Relaxed surfaces of NbSi (Cmcm)

Miller indices refer to the conventional cell with roughly a = 3.5 Å, b = 9.5 Å, c = 3.7 Å. A slab's termination, or an adsorbate's site, needn't be the most stable one. Unless it was free, the lattice is the bulk crystal's, which may come from another functional.

A (101) slab (14 Nb and 14 Si atoms), relaxed in r2SCAN:
28
Lattice="5.1123 0 0 0 9.4079 0 0 0 22.4361" pbc="T T F"
Si 4.473 5.419 7.253
Si 1.917 8.692 7.253
Nb 1.981 6.132 7.609
Nb 4.537 7.98 7.609
Si 3.325 0.817 8.392
Si 0.769 3.886 8.392
Nb 0.763 1.314 8.78
Nb 3.32 3.39 8.78
Nb 4.575 6.083 9.941
Nb 2.018 8.029 9.941
Si 1.985 5.415 9.987
Si 4.541 8.697 9.987
Si 0.82 0.751 11.218
Nb 3.376 1.344 11.218
Nb 0.82 3.36 11.218
Si 3.376 3.953 11.218
Si 4.768 5.415 12.449
Si 2.211 8.697 12.449
Nb 2.178 6.083 12.495
Nb 4.734 8.029 12.495
Nb 0.877 1.314 13.656
Nb 3.433 3.39 13.656
Si 3.428 0.817 14.044
Si 0.872 3.886 14.044
Nb 4.772 6.132 14.827
Nb 2.216 7.98 14.827
Si 2.28 5.419 15.183
Si 4.836 8.692 15.183

A (101) slab with H added as an adsorbate (1 H, 28 Nb and 28 Si atoms), relaxed in r2SCAN with the first 32 atoms held:
57
Lattice="-10.2245 0 0 -5.1123 -9.4079 0 0 0 22.4361" pbc="T T F"
Si -10.864 -3.988 6.003
Si -5.751 -3.988 6.003
Si -8.308 -0.716 6.003
Si -3.195 -0.716 6.003
Nb -8.244 -3.276 6.359
Nb -3.132 -3.276 6.359
Nb -10.8 -1.428 6.359
Nb -5.688 -1.428 6.359
Si -12.012 -8.59 7.142
Si -6.9 -8.59 7.142
Si -9.456 -5.521 7.142
Si -4.343 -5.521 7.142
Nb -14.573 -8.094 7.53
Nb -9.461 -8.094 7.53
Nb -12.017 -6.018 7.53
Nb -6.905 -6.018 7.53
Si -8.239 -3.993 8.737
Si -3.127 -3.993 8.737
Nb -10.762 -3.325 8.691
Nb -5.65 -3.325 8.691
Nb -8.206 -1.379 8.691
Nb -3.094 -1.379 8.691
Si -5.683 -0.711 8.737
Si -0.571 -0.711 8.737
Si -14.517 -8.656 9.968
Si -9.404 -8.656 9.968
Nb -11.961 -8.064 9.968
Nb -6.848 -8.064 9.968
Nb -9.404 -6.048 9.968
Nb -4.292 -6.048 9.968
Si -11.961 -5.455 9.968
Si -6.848 -5.455 9.968
Si -10.568 -3.989 11.194
Si -5.454 -3.993 11.194
Nb -8.043 -3.335 11.222
Nb -2.927 -3.321 11.237
Nb -10.608 -1.376 11.25
Si -8.03 -0.729 11.209
Si -2.905 -0.711 11.206
Nb -5.492 -1.373 11.278
Nb -14.466 -8.079 12.399
Nb -9.346 -8.089 12.411
Nb -11.899 -5.994 12.413
Nb -6.788 -6.017 12.401
Si -11.906 -8.575 12.671
Si -6.796 -8.585 12.806
Si -9.344 -5.509 12.8
Si -4.238 -5.518 12.805
Nb -5.422 -3.261 13.547
Nb -10.562 -3.249 13.563
Nb -7.978 -1.368 13.634
Nb -2.909 -1.415 13.591
Si -2.825 -3.977 13.928
Si -7.931 -3.949 13.907
Si -5.388 -0.683 13.948
Si -10.488 -0.688 13.951
H -6.751 -0.578 14.954

A (101) slab with H added as an adsorbate (1 H, 28 Nb and 28 Si atoms), relaxed in r2SCAN with the first 32 atoms held:
57
Lattice="-10.2245 0 0 -5.1123 -9.4079 0 0 0 22.4361" pbc="T T F"
Si -10.864 -3.988 6.003
Si -5.751 -3.988 6.003
Si -8.308 -0.716 6.003
Si -3.195 -0.716 6.003
Nb -8.244 -3.276 6.359
Nb -3.132 -3.276 6.359
Nb -10.8 -1.428 6.359
Nb -5.688 -1.428 6.359
Si -12.012 -8.59 7.142
Si -6.9 -8.59 7.142
Si -9.456 -5.521 7.142
Si -4.343 -5.521 7.142
Nb -14.573 -8.094 7.53
Nb -9.461 -8.094 7.53
Nb -12.017 -6.018 7.53
Nb -6.905 -6.018 7.53
Si -8.239 -3.993 8.737
Si -3.127 -3.993 8.737
Nb -10.762 -3.325 8.691
Nb -5.65 -3.325 8.691
Nb -8.206 -1.379 8.691
Nb -3.094 -1.379 8.691
Si -5.683 -0.711 8.737
Si -0.571 -0.711 8.737
Si -14.517 -8.656 9.968
Si -9.404 -8.656 9.968
Nb -11.961 -8.064 9.968
Nb -6.848 -8.064 9.968
Nb -9.404 -6.048 9.968
Nb -4.292 -6.048 9.968
Si -11.961 -5.455 9.968
Si -6.848 -5.455 9.968
Si -10.575 -3.986 11.194
Si -5.462 -3.986 11.194
Nb -8.055 -3.324 11.245
Nb -10.605 -1.377 11.245
Nb -5.492 -1.376 11.246
Si -8.011 -0.709 11.199
Si -2.902 -0.715 11.199
Nb -2.935 -3.323 11.253
Nb -14.455 -8.098 12.407
Nb -9.345 -8.098 12.404
Nb -11.887 -6.013 12.412
Nb -6.783 -6.018 12.404
Si -9.322 -5.521 12.735
Si -11.911 -8.578 12.811
Si -6.79 -8.588 12.782
Si -4.245 -5.526 12.78
Nb -10.585 -3.312 13.58
Nb -5.492 -3.283 13.576
Nb -8.009 -1.437 13.57
Nb -2.892 -1.404 13.584
Si -7.969 -4.005 13.949
Si -2.939 -3.909 13.913
Si -10.495 -0.723 13.932
Si -5.39 -0.717 13.934
H -11.704 -4.891 14.18
